Relaxed structures from a DFT study of a single Cu adatom at a close-packed step, with Ru in every second site of its edge, of Cu(100)

They can include metastable forms and reference structures, such as a clean host or a free molecule. Learned potentials proposed many of the starting structures, and made any amorphous part.

A clean slab (Cu78Ru2), relaxed in r2SCAN+rVV10 with the first 40 atoms held:
80
Lattice="10.0709 0 0 1.2589 11.4688 0 0 0 22.9" pbc="T T F"
Cu 1.259 7.6 2
Cu 3.777 7.6 2
Cu 6.294 7.6 2
Cu 8.812 7.6 2
Cu 1.259 10.087 2.391
Cu 3.777 10.087 2.391
Cu 6.294 10.087 2.391
Cu 8.812 10.087 2.391
Cu 2.518 1.105 2.782
Cu 5.035 1.105 2.782
Cu 7.553 1.105 2.782
Cu 10.071 1.105 2.782
Cu 2.518 3.593 3.172
Cu 5.035 3.593 3.172
Cu 7.553 3.593 3.172
Cu 10.071 3.593 3.172
Cu 2.518 6.08 3.563
Cu 5.035 6.08 3.563
Cu 7.553 6.08 3.563
Cu 10.071 6.08 3.563
Cu 2.518 8.567 3.954
Cu 5.035 8.567 3.954
Cu 7.553 8.567 3.954
Cu 10.071 8.567 3.954
Cu 2.518 11.054 4.345
Cu 5.035 11.054 4.345
Cu 7.553 11.054 4.345
Cu 10.071 11.054 4.345
Cu 1.259 2.073 4.736
Cu 3.777 2.073 4.736
Cu 6.294 2.073 4.736
Cu 8.812 2.073 4.736
Cu 1.259 4.56 5.127
Cu 3.777 4.56 5.127
Cu 6.294 4.56 5.127
Cu 8.812 4.56 5.127
Cu 1.259 7.047 5.517
Cu 3.777 7.047 5.517
Cu 6.294 7.047 5.517
Cu 8.812 7.047 5.517
Cu 1.26 9.539 5.916
Cu 3.777 9.543 5.922
Cu 6.295 9.539 5.916
Cu 8.812 9.543 5.922
Cu 2.518 0.535 6.321
Cu 5.037 0.535 6.322
Cu 7.553 0.535 6.321
Cu 10.073 0.535 6.322
Cu 2.516 3.025 6.701
Cu 5.037 3.027 6.7
Cu 7.552 3.025 6.702
Cu 10.073 3.027 6.7
Cu 2.513 5.512 7.085
Cu 5.041 5.511 7.087
Cu 7.548 5.512 7.085
Cu 10.077 5.511 7.087
Cu 2.515 8 7.449
Cu 5.04 7.998 7.449
Cu 7.55 8 7.449
Cu 10.075 7.998 7.449
Cu 2.523 10.543 7.934
Cu 5.033 10.533 7.928
Cu 7.558 10.543 7.934
Cu 10.068 10.533 7.928
Cu 1.257 1.544 8.235
Cu 3.779 1.521 8.229
Cu 6.293 1.544 8.235
Cu 8.815 1.521 8.229
Cu 1.26 4.022 8.615
Cu 3.776 3.975 8.604
Cu 6.295 4.022 8.615
Cu 8.811 3.975 8.604
Cu 3.778 6.413 8.991
Cu 8.813 6.413 8.991
Cu 1.261 6.519 9.012
Cu 6.296 6.519 9.012
Cu 1.259 8.998 9.345
Cu 6.295 8.998 9.345
Ru 3.776 8.867 9.423
Ru 8.811 8.867 9.423

A clean slab (Cu78Ru2), relaxed in PBEsol with the first 40 atoms held:
80
Lattice="10.08 0 0 1.26 11.4791 0 0 0 22.9206" pbc="T T F"
Cu 1.26 7.607 2.002
Cu 3.78 7.607 2.002
Cu 6.3 7.607 2.002
Cu 8.82 7.607 2.002
Cu 1.26 10.096 2.393
Cu 3.78 10.096 2.393
Cu 6.3 10.096 2.393
Cu 8.82 10.096 2.393
Cu 2.52 1.106 2.784
Cu 5.04 1.106 2.784
Cu 7.56 1.106 2.784
Cu 10.08 1.106 2.784
Cu 2.52 3.596 3.175
Cu 5.04 3.596 3.175
Cu 7.56 3.596 3.175
Cu 10.08 3.596 3.175
Cu 2.52 6.085 3.566
Cu 5.04 6.085 3.566
Cu 7.56 6.085 3.566
Cu 10.08 6.085 3.566
Cu 2.52 8.575 3.958
Cu 5.04 8.575 3.958
Cu 7.56 8.575 3.958
Cu 10.08 8.575 3.958
Cu 2.52 11.064 4.349
Cu 5.04 11.064 4.349
Cu 7.56 11.064 4.349
Cu 10.08 11.064 4.349
Cu 1.26 2.075 4.74
Cu 3.78 2.075 4.74
Cu 6.3 2.075 4.74
Cu 8.82 2.075 4.74
Cu 1.26 4.564 5.131
Cu 3.78 4.564 5.131
Cu 6.3 4.564 5.131
Cu 8.82 4.564 5.131
Cu 1.26 7.053 5.522
Cu 3.78 7.053 5.522
Cu 6.3 7.053 5.522
Cu 8.82 7.053 5.522
Cu 1.26 9.553 5.919
Cu 3.78 9.557 5.924
Cu 6.3 9.553 5.919
Cu 8.82 9.557 5.924
Cu 2.52 0.536 6.326
Cu 5.041 0.535 6.328
Cu 7.56 0.536 6.326
Cu 10.081 0.535 6.328
Cu 2.519 3.033 6.706
Cu 5.041 3.034 6.704
Cu 7.559 3.033 6.706
Cu 10.081 3.034 6.704
Cu 2.514 5.522 7.086
Cu 5.047 5.52 7.086
Cu 7.554 5.522 7.086
Cu 10.087 5.52 7.086
Cu 2.517 8.015 7.442
Cu 5.044 8.013 7.443
Cu 7.557 8.015 7.442
Cu 10.084 8.013 7.443
Cu 5.035 10.546 7.942
Cu 10.075 10.546 7.942
Cu 2.526 10.553 7.946
Cu 7.565 10.553 7.946
Cu 1.259 1.546 8.23
Cu 3.783 1.533 8.227
Cu 6.299 1.546 8.23
Cu 8.823 1.533 8.227
Cu 1.261 4.029 8.613
Cu 3.779 4.003 8.606
Cu 6.301 4.029 8.613
Cu 8.819 4.003 8.606
Cu 1.263 6.524 9.007
Cu 3.782 6.454 8.979
Cu 6.303 6.524 9.007
Cu 8.822 6.454 8.979
Cu 1.259 8.993 9.34
Cu 6.299 8.993 9.34
Ru 3.778 8.89 9.387
Ru 8.819 8.89 9.387

A clean slab (Cu78Ru2), relaxed in RPBE with the first 40 atoms held:
80
Lattice="10.3891 0 0 1.2986 11.8312 0 0 0 23.6236" pbc="T T F"
Cu 1.299 7.84 2.063
Cu 3.896 7.84 2.063
Cu 6.493 7.84 2.063
Cu 9.091 7.84 2.063
Cu 1.299 10.406 2.466
Cu 3.896 10.406 2.466
Cu 6.493 10.406 2.466
Cu 9.091 10.406 2.466
Cu 2.597 1.14 2.87
Cu 5.194 1.14 2.87
Cu 7.792 1.14 2.87
Cu 10.389 1.14 2.87
Cu 2.597 3.706 3.273
Cu 5.194 3.706 3.273
Cu 7.792 3.706 3.273
Cu 10.389 3.706 3.273
Cu 2.597 6.272 3.676
Cu 5.194 6.272 3.676
Cu 7.792 6.272 3.676
Cu 10.389 6.272 3.676
Cu 2.597 8.838 4.079
Cu 5.194 8.838 4.079
Cu 7.792 8.838 4.079
Cu 10.389 8.838 4.079
Cu 2.597 11.403 4.482
Cu 5.194 11.403 4.482
Cu 7.792 11.403 4.482
Cu 10.389 11.403 4.482
Cu 1.299 2.138 4.886
Cu 3.896 2.138 4.886
Cu 6.493 2.138 4.886
Cu 9.091 2.138 4.886
Cu 1.299 4.704 5.289
Cu 3.896 4.704 5.289
Cu 6.493 4.704 5.289
Cu 9.091 4.704 5.289
Cu 1.299 7.27 5.692
Cu 3.896 7.27 5.692
Cu 6.493 7.27 5.692
Cu 9.091 7.27 5.692
Cu 1.298 9.84 6.097
Cu 3.896 9.844 6.102
Cu 6.493 9.84 6.096
Cu 9.091 9.844 6.102
Cu 2.597 0.547 6.519
Cu 5.195 0.546 6.522
Cu 7.791 0.547 6.519
Cu 10.39 0.546 6.522
Cu 2.596 3.125 6.91
Cu 5.196 3.126 6.908
Cu 7.791 3.125 6.91
Cu 10.391 3.126 6.908
Cu 2.592 5.691 7.305
Cu 5.202 5.69 7.306
Cu 7.786 5.691 7.305
Cu 10.396 5.69 7.306
Cu 2.594 8.259 7.677
Cu 5.199 8.257 7.678
Cu 7.788 8.259 7.677
Cu 10.393 8.257 7.678
Cu 2.605 10.867 8.186
Cu 5.187 10.86 8.181
Cu 7.799 10.867 8.186
Cu 10.382 10.86 8.181
Cu 1.296 1.592 8.474
Cu 3.899 1.578 8.471
Cu 6.491 1.592 8.474
Cu 9.094 1.578 8.471
Cu 3.895 4.123 8.866
Cu 9.089 4.123 8.865
Cu 1.299 4.152 8.874
Cu 6.494 4.152 8.874
Cu 1.302 6.725 9.284
Cu 3.898 6.652 9.26
Cu 6.496 6.725 9.284
Cu 9.093 6.652 9.26
Cu 1.297 9.274 9.638
Cu 6.492 9.274 9.638
Ru 3.894 9.159 9.666
Ru 9.088 9.159 9.666
